Relaxed surfaces of BaGeN2 (Pbca)

Miller indices refer to the conventional cell with roughly a = 5.6 Å, b = 11.2 Å, c = 16.7 Å. A slab's termination, or an adsorbate's site, needn't be the most stable one. Unless it was free, the lattice is the bulk crystal's, which may come from another functional.

A (110) slab (48 Ba, 48 Ge and 96 N atoms), relaxed in r2SCAN with the first 94 atoms held:
192
Lattice="12.4008 0 0 0 16.4556 0 0 0 31.5296" pbc="T T F"
N 2.941 6.632 12.127
Ge 1.958 13.363 12.126
Ba 8.302 15.372 12.123
Ba 2.072 9.312 12.183
N 4.273 0.399 12.431
N 9.938 10.809 12.502
Ba 10.614 5.17 12.784
N 5.114 8.626 12.849
N 8.781 1.596 12.85
N 1.175 11.827 12.854
Ge 10.586 1.035 12.953
Ba 10.948 13.398 12.95
N 7.875 4.629 13.103
Ge 10.83 9.262 13.075
N 11.58 2.582 13.32
N 3.36 13.874 13.261
Ge 4.11 7.193 13.506
N 7.065 11.827 13.478
Ba 3.992 3.057 13.63
Ge 4.354 15.421 13.627
N 1.364 4.629 13.726
N 9.826 7.829 13.731
N 6.158 14.86 13.73
Ba 4.326 11.285 13.796
N 5.002 5.646 14.079
N 10.666 16.057 14.15
Ba 0.467 7.144 14.398
Ba 6.638 1.084 14.458
Ge 0.581 3.093 14.455
Ge 6.752 5.135 14.514
N 11.999 9.823 14.453
Ge 6.955 13.363 14.541
N 1.708 1.596 14.602
Ba 7.069 9.312 14.597
Ge 0.725 11.32 14.6
Ba 0.839 15.372 14.657
N 3.041 7.829 14.905
N 8.706 13.874 14.976
Ba 9.381 3.057 15.259
N 7.549 6.632 15.325
N 12.343 12.856 15.329
N 3.881 16.057 15.324
Ge 9.353 7.193 15.428
Ba 9.715 11.285 15.425
Ge 9.597 15.421 15.549
N 6.642 3.599 15.577
N 2.127 10.809 15.735
N 10.347 5.646 15.794
Ge 2.877 1.035 15.98
N 5.832 12.856 15.952
Ba 2.759 5.17 16.105
Ge 3.122 9.262 16.102
N 8.593 0.399 16.206
N 0.131 3.599 16.201
N 4.926 9.823 16.205
Ba 3.093 13.398 16.271
N 3.769 2.582 16.553
N 9.434 8.626 16.624
Ba 11.636 1.084 16.872
Ge 11.749 5.135 16.929
Ba 5.405 7.144 16.932
N 10.766 14.86 16.928
Ge 5.519 3.093 16.988
Ge 5.723 11.32 17.016
N 0.476 6.632 17.077
Ba 12.007 9.312 17.132
Ge 11.894 13.363 17.075
Ba 5.836 15.372 17.072
N 1.808 0.399 17.38
N 7.473 10.809 17.451
Ba 8.149 5.17 17.733
N 6.316 1.596 17.8
N 2.648 8.626 17.799
N 11.11 11.827 17.803
Ge 8.12 1.035 17.902
Ba 8.482 13.398 17.899
Ge 8.365 9.262 18.024
N 5.409 4.629 18.052
N 0.894 13.874 18.21
N 9.115 2.582 18.269
N 4.6 11.827 18.427
Ge 1.644 7.193 18.455
Ba 1.527 3.057 18.58
Ge 1.889 15.421 18.577
N 11.299 4.629 18.676
N 7.36 7.829 18.68
Ba 1.86 11.285 18.746
N 3.693 14.86 18.679
N 2.536 5.646 19.028
N 8.201 16.057 19.099
Ba 10.403 7.144 19.347
Ba 4.173 1.084 19.407
Ge 10.516 3.093 19.404
N 9.533 9.823 19.402
Ba 11.006 14.787 7.679
N 7.559 8.757 7.756
Ba 9.904 9.2 8.303
Ba 6.908 11.383 8.651
N 9.713 11.647 8.672
N 5.492 13.994 8.694
N 8.63 14.706 8.739
Ba 6.459 2.932 8.751
Ge 6.825 7.592 8.792
N 4.282 4.537 8.94
Ge 6.862 15.067 8.983
Ba 2.99 15.311 9.044
N 0.312 16.139 9.059
N 7.374 5.836 9.222
Ba 2.991 7.133 9.233
N 2.027 9.843 9.522
Ge 9.35 13.171 9.646
N 4.086 1.511 9.657
Ge 3.47 3.23 9.79
Ge 8.992 5.315 9.755
Ba 11.445 2.251 9.857
N 5.455 7.866 9.963
Ge 3.047 11.216 9.967
N 10.084 6.757 10.081
Ba 12.099 11.337 10.231
N 11.035 13.818 10.207
N 6.657 16.424 10.221
N 2.483 12.911 10.345
N 9.124 3.693 10.523
Ge 12.028 15.365 10.59
Ge 11.772 7.046 10.724
N 0.394 5.598 10.838
N 4.545 10.847 10.93
Ge 5.324 0.98 11.005
N 8.155 12.849 11.014
Ge 5.56 9.319 11.166
N 7.34 9.842 11.206
N 11.096 0.357 11.339
N 2.544 3.565 11.308
Ba 5.42 5.363 11.26
Ba 5.386 13.415 11.299
N 6.183 2.633 11.524
N 11.941 8.528 11.701
Ba 1.702 1.025 11.857
Ba 8.039 7.486 11.939
Ge 7.948 3.045 12.02
Ge 1.837 5.134 12.003
Ge 8.161 11.307 12.028
N 0.833 14.837 11.96
Ge 4.313 5.149 19.501
Ge 10.637 11.322 19.526
Ge 4.527 13.41 19.509
N 11.641 1.619 19.569
Ba 4.435 8.969 19.59
Ba 10.772 15.431 19.672
N 0.533 7.927 19.828
N 6.291 13.823 20.006
Ba 7.089 3.041 20.231
N 9.93 12.891 20.222
N 1.379 16.099 20.19
N 5.135 6.614 20.323
Ba 7.055 11.093 20.269
Ge 6.915 7.137 20.363
N 4.319 3.606 20.515
Ge 7.151 15.475 20.525
N 7.929 5.608 20.6
N 12.081 10.858 20.691
Ge 0.702 9.409 20.805
Ge 0.447 1.091 20.94
N 3.35 12.763 21.007
N 9.991 3.544 21.185
N 5.817 0.031 21.309
N 1.44 2.638 21.323
Ba 0.375 5.119 21.298
N 2.39 9.699 21.449
Ge 9.427 5.24 21.563
N 7.019 8.589 21.567
Ge 9.004 13.226 21.74
Ba 1.03 14.204 21.673
Ge 3.482 11.141 21.775
Ge 3.124 3.284 21.884
N 8.388 14.944 21.872
N 10.447 6.613 22.008
Ba 9.483 9.322 22.297
N 5.1 10.619 22.308
N 12.162 0.317 22.47
Ba 9.485 1.144 22.486
Ge 5.613 1.388 22.546
N 8.192 11.919 22.589
Ge 5.649 8.864 22.738
N 3.844 1.749 22.791
N 6.982 2.462 22.836
Ba 6.016 13.524 22.778
N 2.762 4.809 22.857
Ba 5.566 5.073 22.879
Ba 2.571 7.255 23.227
N 4.915 7.699 23.774
Ba 1.468 1.669 23.851

A (102) slab (48 Ba, 48 Ge and 96 N atoms), relaxed in r2SCAN with the first 84 atoms held:
192
Lattice="11.0998 0 0 0 19.8263 0 0 0 29.8991" pbc="T T F"
Ba 0.224 3.892 12.084
Ba 5.774 3.855 12.14
Ba 5.326 13.805 12.084
Ba 10.876 13.768 12.14
N 3.245 2.899 12.333
N 2.305 12.813 12.333
Ba 8.511 8.544 12.489
Ba 8.139 18.457 12.489
N 10.821 6.538 12.657
N 5.271 7.781 12.653
N 5.829 16.451 12.657
N 0.279 17.694 12.653
Ba 2.961 5.775 12.821
Ba 2.589 15.688 12.821
N 7.855 1.506 12.977
N 8.794 11.419 12.977
Ba 10.876 0.514 13.225
Ba 5.326 0.551 13.17
Ba 5.774 10.427 13.225
Ba 0.224 10.464 13.17
Ba 8.511 5.248 13.605
Ba 8.139 15.161 13.605
Ge 2.911 2.463 14.123
Ge 2.638 12.376 14.123
N 2.305 0.696 14.183
N 3.245 10.609 14.183
Ge 0.097 7.254 14.344
N 1.858 7.897 14.305
Ge 5.453 17.167 14.344
N 3.692 17.81 14.305
N 10.122 2.981 14.357
N 5.271 5.384 14.373
Ge 5.647 7.217 14.399
N 6.528 12.894 14.357
N 0.279 15.298 14.373
Ge 11.003 17.131 14.399
Ge 8.461 2.118 14.636
Ge 8.188 12.031 14.636
N 1.858 3.811 14.89
N 10.122 8.704 14.872
N 3.692 13.724 14.89
N 6.528 18.617 14.872
N 4.572 2.531 15.027
N 7.408 7.423 15.009
N 0.978 12.444 15.027
N 9.242 17.337 15.009
Ge 2.911 9.116 15.264
Ge 2.638 19.029 15.264
Ge 0.097 4.017 15.5
N 10.821 5.85 15.526
N 4.572 8.253 15.542
Ge 5.453 13.93 15.5
N 5.829 15.763 15.526
N 0.978 18.166 15.542
N 7.408 3.338 15.594
Ge 5.647 3.98 15.555
N 9.242 13.251 15.594
Ge 11.003 13.893 15.555
N 8.794 0.626 15.716
N 7.855 10.539 15.716
Ge 8.461 8.772 15.776
Ge 8.188 18.685 15.776
Ba 2.961 5.987 16.294
Ba 2.589 15.9 16.294
Ba 0.224 0.808 16.674
Ba 5.774 0.77 16.729
Ba 5.326 10.721 16.674
Ba 10.876 10.684 16.729
N 2.305 9.728 16.922
N 3.245 19.642 16.922
Ba 8.511 5.459 17.079
Ba 8.139 15.373 17.079
N 10.821 3.454 17.246
N 5.271 4.697 17.242
N 5.829 13.367 17.246
N 0.279 14.61 17.242
Ba 2.961 2.691 17.41
Ba 2.589 12.604 17.41
N 8.794 8.335 17.566
N 7.855 18.248 17.566
Ba 5.774 7.343 17.815
Ba 0.224 7.38 17.759
Ba 5.326 17.293 17.759
Ba 10.876 17.256 17.815
N 6.235 0.185 8.03
Ba 8.271 1.741 7.977
Ba 2.077 19.564 7.988
N 11.022 1.209 8.129
Ba 0.044 3.793 8.273
N 7.798 4.415 8.396
Ba 10.815 13.783 8.362
N 8.594 14.625 8.384
Ba 5.338 3.495 8.505
Ba 6.075 13.786 8.467
Ba 7.826 18.074 8.746
Ba 8.287 7.871 8.898
N 2.4 3.761 9.476
N 3.364 13.704 9.594
Ge 5.531 0.434 9.686
N 10.057 5.953 9.705
N 5.355 8.456 9.743
Ge 10.848 0.495 9.821
N 3.684 0.97 9.758
Ge 2.889 5.443 9.83
Ge 2.641 15.342 9.834
N 6.477 15.911 9.828
N 0.354 18.489 9.791
N 1.791 10.86 9.948
Ge 8.428 4.974 9.992
Ge 0.06 10.451 10.039
Ge 5.751 10.166 10.09
Ge 8.209 15.145 10.089
N 10.091 11.865 10.281
N 0.892 15.48 10.291
N 6.422 1.938 10.438
N 4.59 5.62 10.393
N 9.117 0.498 10.492
N 1.796 6.691 10.47
N 7.463 10.416 10.527
N 3.623 16.69 10.461
N 10.626 8.823 10.607
Ge 2.867 12.213 10.623
Ge 2.658 2.22 10.665
Ge 11.082 6.968 10.82
N 4.587 11.365 10.78
Ge 5.446 16.999 10.903
Ge 10.969 17.068 10.893
N 5.817 18.805 10.877
N 0.964 1.47 10.969
N 7.448 6.395 10.981
Ge 5.721 7.046 10.956
N 9.277 16.279 11.117
Ge 8.134 1.921 11.213
N 8.806 3.659 11.237
Ge 8.426 11.89 11.18
N 7.792 13.607 11.153
Ba 2.974 8.921 11.3
Ba 2.591 18.978 11.628
Ba 8.508 2.17 18.271
Ba 8.126 12.227 18.599
N 3.307 7.541 18.746
Ge 2.674 9.257 18.719
N 2.294 17.488 18.662
Ge 2.966 19.227 18.686
N 1.823 4.868 18.782
Ge 5.379 14.101 18.944
N 3.652 14.752 18.918
N 10.136 19.677 18.93
N 5.283 2.342 19.022
Ge 0.13 4.08 19.007
Ge 5.654 4.149 18.996
N 6.513 9.782 19.119
Ge 0.018 14.18 19.079
Ge 8.442 18.928 19.234
Ge 8.233 8.934 19.276
N 0.474 12.324 19.292
N 1.983 0.823 19.407
N 7.477 4.457 19.438
N 3.637 10.732 19.372
N 9.304 14.457 19.43
N 6.51 15.527 19.506
N 4.678 19.21 19.461
N 10.208 5.668 19.608
N 1.008 9.282 19.618
Ge 2.89 6.003 19.811
Ge 5.349 10.982 19.809
Ge 11.04 10.697 19.861
Ge 2.672 16.174 19.907
N 9.309 10.288 19.951
N 7.416 0.351 20.141
Ge 0.252 0.826 20.078
N 10.746 2.659 20.108
N 4.623 5.237 20.072
Ge 8.459 5.806 20.065
Ge 8.211 15.705 20.069
Ge 5.569 0.888 20.213
N 5.745 12.691 20.156
N 1.043 15.195 20.194
N 7.736 7.444 20.305
N 8.7 17.387 20.423
Ba 2.813 13.276 21.002
Ba 3.273 3.073 21.153
Ba 5.025 7.362 21.432
Ba 5.762 17.653 21.394
N 2.506 6.523 21.515
Ba 0.285 7.365 21.537
N 3.302 16.733 21.503
Ba 11.056 17.354 21.627
N 0.078 0.112 21.77
N 4.864 1.136 21.87
Ba 9.023 1.584 21.911
Ba 2.829 19.407 21.923

A (113) slab (48 Ba, 48 Ge and 96 N atoms), relaxed in r2SCAN with the first 71 atoms held:
192
Lattice="12.4008 0 0 -5.0044 22.164 0 0 0 26.6264" pbc="T T F"
Ba 2.933 1.247 11.229
N -3.296 15.839 11.338
N -4.592 21.363 11.262
Ba 0.832 12.195 11.377
N 10.014 0.245 11.575
Ba -1.012 17.575 11.596
Ge 0.895 3.706 11.666
N 3.589 13.876 11.727
Ge -0.515 9.083 11.827
Ge -3.191 20.223 11.763
Ge 11.818 0.593 12.026
Ge -2.127 14.499 11.986
N 5.506 1.415 12.065
N 4.873 8.179 12.072
N -1.312 10.738 12.228
Ge 7.977 17.049 12.232
N 0.003 5.238 12.277
Ge 10.654 5.909 12.296
N 2.87 19.095 12.257
Ba 5.61 19.711 12.383
N -1.638 7.762 12.535
N 1.236 9.171 12.492
Ge 9.285 11.223 12.527
N 9.204 13.089 12.599
Ba 6.631 13.938 12.681
N -3.641 18.677 12.72
Ba 9.534 2.722 12.829
Ba 4.377 16.484 12.805
N -2.063 21.236 12.875
N 2.063 3.199 13.065
Ba 8.024 7.951 13.135
Ba 2.866 21.713 13.111
N 3.641 5.758 13.22
Ba 5.77 10.497 13.259
N 3.197 11.346 13.341
Ge 3.116 13.211 13.413
N -1.236 15.264 13.448
N 1.638 16.673 13.405
Ba 6.791 4.724 13.557
Ge 1.747 18.526 13.644
N 9.53 5.34 13.683
Ge 4.424 7.386 13.708
N 1.312 13.697 13.712
N -0.003 19.197 13.663
N 11.899 0.855 13.875
Ge 5.587 1.678 13.913
N 7.528 16.255 13.868
Ge 2.127 9.936 13.954
Ge 0.515 15.352 14.113
Ge 3.191 4.212 14.177
N 8.812 10.559 14.213
Ba 1.012 6.86 14.344
Ge -0.895 20.729 14.274
N 7.391 2.025 14.365
N 3.296 8.596 14.602
Ba -0.832 12.24 14.563
N 5.114 0.069 14.747
Ba 2.072 1.024 14.711
N 4.592 3.072 14.678
N 4.11 14.114 14.721
Ba -0.22 3.633 14.766
Ba -2.245 17.486 14.849
N 5.825 7.005 14.893
N 5.343 18.047 14.937
Ba -4.537 20.095 14.903
N 4.821 21.05 14.868
N 6.639 12.523 15.013
Ba -1.634 8.879 15.052
N 2.544 19.094 15.249
Ge 10.83 0.39 15.34
Ba 8.923 14.259 15.271
Ba 4.576 18.257 7.617
Ba 6.937 7.494 7.67
Ge 3.525 7.321 7.829
Ba 6.478 13.457 7.848
Ge 4.416 1.224 7.985
N 11.66 2.684 7.989
Ba 2.029 21.207 7.998
N 6.38 16.807 8.163
Ge 0.422 17.884 8.234
N 9.51 0.207 8.281
Ba 8.981 2.799 8.27
Ge 1.891 12.569 8.418
N 1.016 14.128 8.413
N 8.35 5.561 8.485
Ba 6.957 22.146 8.522
N 2.184 8.314 8.618
N 7.817 11.487 8.605
Ge -2.009 20.395 8.599
N 0.778 11.156 8.696
Ba 10.947 6.193 8.92
Ge 0.817 9.371 8.92
N 3.592 12.485 8.904
N 5.579 2.122 9.047
N -0.671 16.531 9
Ba -3.622 17.28 9.039
N -0.989 21.862 9.019
Ge -0.55 14.757 9.073
Ge 0.284 3.022 9.307
N 4.553 6.824 9.269
Ba -2.232 11.242 9.468
N 6.247 9.039 9.598
N 1.29 18.511 9.724
N 4.088 19.991 9.699
Ge 5.679 16.398 9.815
N -0.487 8.698 9.946
N 3.884 17.087 9.949
N 1.614 4.069 9.971
Ge 7.025 10.703 10.046
N 5.755 14.565 10.014
Ge 4.133 21.846 10.009
Ba 4.817 4.387 10.195
N -2.352 19.582 10.218
Ge 8.107 5.151 10.271
Ba 3.764 10.022 10.278
N 7.369 0.116 10.373
Ge 4.605 13.198 10.383
N -1.074 13.883 10.546
Ge 3.035 18.703 10.452
Ge 6.607 1.793 10.613
Ge 5.754 7.56 10.609
Ba 1.974 15.62 10.565
N 7.617 3.34 10.843
N 9.856 5.123 10.881
N 5.652 11.766 10.898
Ba 2.143 6.819 11.013
N 0.003 2.166 11.087
N 6.849 6.186 11.193
N 6.482 17.326 11.229
Ba 0.243 20.756 11.19
N 8.157 10.278 11.466
N 0.977 10.464 15.374
Ge 6.713 16.861 15.392
Ge 9.388 5.64 15.542
Ge 7.787 11.176 15.604
Ge 4.349 19.454 15.736
N -2.065 20.351 15.72
N 2.286 4.707 15.786
Ge 5.401 13.66 15.893
Ba 2.968 16.559 15.942
N 10.05 1.923 15.968
Ge 8.226 2.371 16.028
N 0.541 15.569 16.043
N 8.645 7.284 16.165
Ge 6.784 7.782 16.222
N 8.347 4.29 16.353
N 11.074 5.555 16.43
N 6.91 9.714 16.351
Ba 2.064 12.985 16.498
N 6.262 15.299 16.455
N 7.792 17.847 16.598
Ba 1.479 21.235 16.57
Ba 4.433 10.355 16.72
N 0.567 7.903 16.838
N 6.913 21.922 16.805
Ba 5.472 3.6 16.924
Ba 3.47 6.858 17.032
Ge -0.836 15.043 17.047
N 0.723 2.473 17.093
Ge 0.776 9.789 17.176
N 8.699 12.017 17.206
N -0.804 13.259 17.254
N -2.091 16.223 17.333
Ge 0.019 6.316 17.404
N -1.241 10.239 17.43
N 4.772 12.85 17.438
N 7.471 1.567 17.519
Ge 2.007 3.835 17.492
Ge -1.914 11.87 17.549
Ge 0.795 0.779 17.563
N 4.482 19.468 17.601
Ge -1.914 20.443 17.551
N 6.156 7.314 17.894
Ba 10.829 3.481 18.014
Ge -3.56 17.24 18.076
Ba 4.395 22.086 18.099
Ba 8.595 9.322 18.208
Ba 5.493 17.289 18.204
N 3.42 3.164 18.367
N 0.928 5.134 18.371
Ba 7.884 5.761 18.429
N -2.67 18.911 18.435
N -0.295 20.615 18.36
N -3.006 21.899 18.378
Ba 6.897 13.653 18.496
Ba 7.504 20.033 18.73
N 2.448 15.057 18.83
Ba -0.283 18.172 18.788
Ba 4.112 0.976 19.318
N 2.763 16.022 19.304
N 4.009 9.472 19.672
N 3.908 9.241 20.74

A (113) slab (48 Ba, 48 Ge and 96 N atoms), relaxed in r2SCAN with the first 71 atoms held:
192
Lattice="12.4008 0 0 -5.0044 22.164 0 0 0 26.6264" pbc="T T F"
Ba 2.933 1.247 11.229
N -3.296 15.839 11.338
N -4.592 21.363 11.262
Ba 0.832 12.195 11.377
N 10.014 0.245 11.575
Ba -1.012 17.575 11.596
Ge 0.895 3.706 11.666
N 3.589 13.876 11.727
Ge -0.515 9.083 11.827
Ge -3.191 20.223 11.763
Ge 11.818 0.593 12.026
Ge -2.127 14.499 11.986
N 5.506 1.415 12.065
N 4.873 8.179 12.072
N -1.312 10.738 12.228
Ge 7.977 17.049 12.232
N 0.003 5.238 12.277
Ge 10.654 5.909 12.296
N 2.87 19.095 12.257
Ba 5.61 19.711 12.383
N -1.638 7.762 12.535
N 1.236 9.171 12.492
Ge 9.285 11.223 12.527
N 9.204 13.089 12.599
Ba 6.631 13.938 12.681
N -3.641 18.677 12.72
Ba 9.534 2.722 12.829
Ba 4.377 16.484 12.805
N -2.063 21.236 12.875
N 2.063 3.199 13.065
Ba 8.024 7.951 13.135
Ba 2.866 21.713 13.111
N 3.641 5.758 13.22
Ba 5.77 10.497 13.259
N 3.197 11.346 13.341
Ge 3.116 13.211 13.413
N -1.236 15.264 13.448
N 1.638 16.673 13.405
Ba 6.791 4.724 13.557
Ge 1.747 18.526 13.644
N 9.53 5.34 13.683
Ge 4.424 7.386 13.708
N 1.312 13.697 13.712
N -0.003 19.197 13.663
N 11.899 0.855 13.875
Ge 5.587 1.678 13.913
N 7.528 16.255 13.868
Ge 2.127 9.936 13.954
Ge 0.515 15.352 14.113
Ge 3.191 4.212 14.177
N 8.812 10.559 14.213
Ba 1.012 6.86 14.344
Ge -0.895 20.729 14.274
N 7.391 2.025 14.365
N 3.296 8.596 14.602
Ba -0.832 12.24 14.563
N 5.114 0.069 14.747
Ba 2.072 1.024 14.711
N 4.592 3.072 14.678
N 4.11 14.114 14.721
Ba -0.22 3.633 14.766
Ba -2.245 17.486 14.849
N 5.825 7.005 14.893
N 5.343 18.047 14.937
Ba -4.537 20.095 14.903
N 4.821 21.05 14.868
N 6.639 12.523 15.013
Ba -1.634 8.879 15.052
N 2.544 19.094 15.249
Ge 10.83 0.39 15.34
Ba 8.923 14.259 15.271
Ba 4.57 18.251 7.616
Ba 6.93 7.477 7.67
Ge 3.523 7.323 7.831
Ba 6.471 13.474 7.846
Ge 4.411 1.227 7.987
N 11.669 2.664 7.988
Ba 2.019 21.204 8.002
N 6.377 16.798 8.159
Ge 0.422 17.884 8.233
N 9.509 0.204 8.281
Ba 8.994 2.795 8.275
Ge 1.894 12.571 8.418
N 1.02 14.131 8.416
N 8.352 5.551 8.482
Ba 6.962 22.133 8.528
N 2.184 8.315 8.623
N 7.811 11.495 8.606
Ge -2.002 20.39 8.597
N 0.779 11.158 8.696
Ba 10.953 6.197 8.925
Ge 0.817 9.373 8.92
N 3.595 12.485 8.901
N -0.67 16.531 9
Ba -3.623 17.279 9.041
N -0.983 21.857 9.014
N 5.572 2.126 9.051
Ge -0.548 14.757 9.073
Ge 0.287 3.015 9.307
N 4.554 6.822 9.268
Ba -2.232 11.243 9.471
N 6.247 9.04 9.593
N 1.29 18.516 9.72
N 4.09 19.991 9.697
Ge 5.678 16.399 9.815
N -0.491 8.702 9.944
N 3.882 17.087 9.948
N 1.612 4.069 9.969
Ge 7.021 10.703 10.047
N 5.754 14.565 10.014
Ge 4.132 21.846 10.011
Ba 4.812 4.387 10.204
N -2.353 19.583 10.216
Ge 8.108 5.147 10.271
Ba 3.76 10.024 10.284
N 7.368 0.118 10.371
Ge 4.604 13.198 10.384
N -1.076 13.882 10.544
Ge 3.034 18.705 10.452
Ge 6.605 1.794 10.613
Ge 5.753 7.561 10.608
Ba 1.971 15.622 10.574
N 7.618 3.339 10.843
N 9.856 5.124 10.879
N 5.652 11.766 10.898
Ba 2.143 6.819 11.017
N 0.004 2.166 11.087
N 6.851 6.187 11.188
N 6.484 17.328 11.224
Ba 0.242 20.756 11.194
N 8.16 10.278 11.46
N 0.975 10.463 15.371
Ge 6.713 16.86 15.395
Ge 9.388 5.641 15.543
Ge 7.785 11.177 15.605
Ge 4.349 19.455 15.736
N -2.065 20.352 15.719
N 2.285 4.707 15.785
Ge 5.4 13.657 15.894
Ba 2.969 16.556 15.948
N 10.051 1.925 15.964
Ge 8.228 2.371 16.028
N 0.537 15.571 16.037
N 8.645 7.285 16.163
Ge 6.784 7.783 16.221
N 6.91 9.714 16.349
N 8.346 4.291 16.352
N 11.074 5.556 16.428
Ba 2.064 12.992 16.509
N 6.26 15.299 16.457
N 7.797 17.847 16.593
Ba 1.48 21.234 16.573
Ba 4.431 10.351 16.735
N 0.568 7.904 16.838
N 6.914 21.923 16.803
Ba 5.474 3.594 16.927
Ba 3.471 6.857 17.032
Ge -0.836 15.045 17.046
N 0.723 2.473 17.09
Ge 0.774 9.792 17.174
N 8.695 12.016 17.206
N -0.809 13.26 17.248
N -2.089 16.227 17.335
Ge 0.019 6.317 17.403
N -1.244 10.24 17.427
N 4.774 12.841 17.435
N 7.472 1.567 17.518
Ge 2.007 3.834 17.491
Ge -1.917 11.871 17.546
Ge 0.794 0.779 17.564
N 4.484 19.476 17.6
Ge -1.913 20.442 17.551
N 6.156 7.315 17.894
Ba 10.83 3.481 18.014
Ge -3.563 17.242 18.074
Ba 4.397 22.086 18.102
Ba 8.593 9.325 18.209
Ba 5.483 17.295 18.212
N 3.419 3.164 18.366
N 0.928 5.134 18.37
Ba 7.883 5.762 18.428
N -2.672 18.913 18.435
N -0.295 20.616 18.361
N -3.007 21.9 18.377
Ba 6.888 13.656 18.5
Ba 7.504 20.033 18.732
N 2.368 15.116 18.829
Ba -0.283 18.169 18.791
N 2.756 16.093 19.231
Ba 4.107 0.973 19.322
N 3.923 9.404 19.659
N 3.79 9.156 20.72

A (011) slab (32 Ba, 32 Ge and 64 N atoms), relaxed in r2SCAN with the first 68 atoms held:
128
Lattice="5.5294 0 0 0 19.8493 0 0 0 34.041" pbc="T T F"
N 0.978 4.359 12.338
N 4.571 9.235 12.323
N 4.551 0.62 12.501
N 0.958 15.593 12.516
Ba 1.416 11.39 12.84
Ba 4.62 6.472 12.856
Ba 1.416 1.716 13.211
Ba 3.674 16.605 13.165
Ge 1.691 4.823 14.028
N 1.806 6.695 14.037
N 3.421 4.109 14.108
Ge 4.18 9.796 14.068
N 4.551 11.638 14.122
N 2.416 19.199 14.201
Ge 4.18 19.829 14.23
Ge 1.074 14.9 14.255
N 2.109 13.373 14.554
N 2.416 9.586 14.663
N 5.181 18.346 14.777
N 4.874 14.559 14.886
Ge 1.415 8.103 15.21
N 5.181 8.733 15.239
Ge 3.838 13.032 15.185
N 0.656 3.973 15.332
N 1.786 16.294 15.318
N 4.571 1.388 15.403
Ge 4.456 3.26 15.412
Ge 1.415 18.136 15.372
Ba 4.18 6.366 16.229
Ba 0.91 11.327 16.275
Ba 1.855 1.611 16.584
Ba 4.18 16.542 16.6
N 1.786 7.463 16.939
N 3.723 12.339 16.924
N 3.743 3.724 17.102
N 1.806 18.697 17.117
Ba 1.349 14.494 17.441
Ba 3.674 9.575 17.457
Ba 1.349 4.82 17.812
Ba 4.62 19.708 17.766
Ge 1.074 7.926 18.629
N 0.958 9.798 18.638
N 4.874 7.213 18.709
Ge 4.114 12.899 18.669
N 3.743 14.742 18.723
N 0.348 2.453 18.802
Ge 4.114 3.084 18.831
Ge 1.691 18.004 18.856
N 0.656 16.476 19.155
N 0.348 12.69 19.264
N 3.113 1.6 19.378
N 3.421 17.663 19.487
Ge 1.349 11.206 19.811
N 3.113 11.837 19.84
Ge 4.456 16.136 19.786
N 2.109 7.077 19.933
N 0.978 19.397 19.919
Ge 1.349 1.39 19.973
N 3.723 4.492 20.004
Ge 3.838 6.364 20.013
Ba 4.114 9.47 20.83
Ba 1.855 14.431 20.876
Ba 0.91 4.714 21.185
Ba 4.114 19.645 21.201
N 0.978 10.566 21.54
N 4.571 15.442 21.525
N 0.958 1.951 21.718
N 4.551 6.827 21.703
Ba 1.274 16.676 7.451
N 3.828 16.5 7.749
Ba 1.569 9.52 7.822
N 1.954 11.985 7.899
Ba 3.834 3.56 8.396
Ba 4.254 13.434 8.416
N 1.061 3.603 9.317
N 3.638 8.574 9.505
N 4.754 1.35 9.61
Ge 4.105 16.637 9.564
Ge 4.206 6.879 9.659
Ge 1.664 11.885 9.693
N 0.43 16.284 9.749
Ge 0.928 1.84 9.806
N 0.638 10.317 10.089
N 0.363 6.528 10.187
N 3.173 5.485 10.327
N 3.195 15.268 10.45
Ge 1.352 5.012 10.564
Ge 4.43 10.039 10.599
N 3.287 11.462 10.597
N 0.874 13.264 10.626
N 2.16 1.004 10.745
N 3.767 18.19 10.661
Ge 3.861 0.138 10.799
Ge 1.381 15.05 10.767
Ba 1.787 8.377 11.581
Ba 0.97 18.233 11.628
Ba 4.026 3.25 11.793
Ba 4.209 13.493 12.062
Ba 1.32 17.543 21.979
Ba 1.503 7.937 22.248
Ba 4.559 12.803 22.413
Ba 3.743 2.809 22.46
Ge 1.669 11.048 23.242
N 3.369 10.183 23.296
Ge 4.148 15.985 23.274
Ge 1.099 1.147 23.442
N 1.762 12.846 23.38
N 4.656 17.772 23.415
N 2.242 19.573 23.443
Ge 4.178 6.175 23.477
N 2.334 15.767 23.591
N 2.356 5.701 23.714
N 5.166 4.658 23.854
N 4.892 0.869 23.952
Ge 4.601 9.346 24.235
N 5.1 14.751 24.292
Ge 3.865 19.151 24.348
Ge 1.324 4.307 24.382
N 0.776 9.837 24.431
N 1.892 2.613 24.536
Ge 1.424 14.399 24.477
N 4.469 7.584 24.724
Ba 1.695 7.626 25.645
Ba 1.275 17.601 25.625
N 3.576 19.05 26.142
Ba 3.961 1.666 26.219
N 1.702 14.535 26.292
Ba 4.256 14.36 26.59
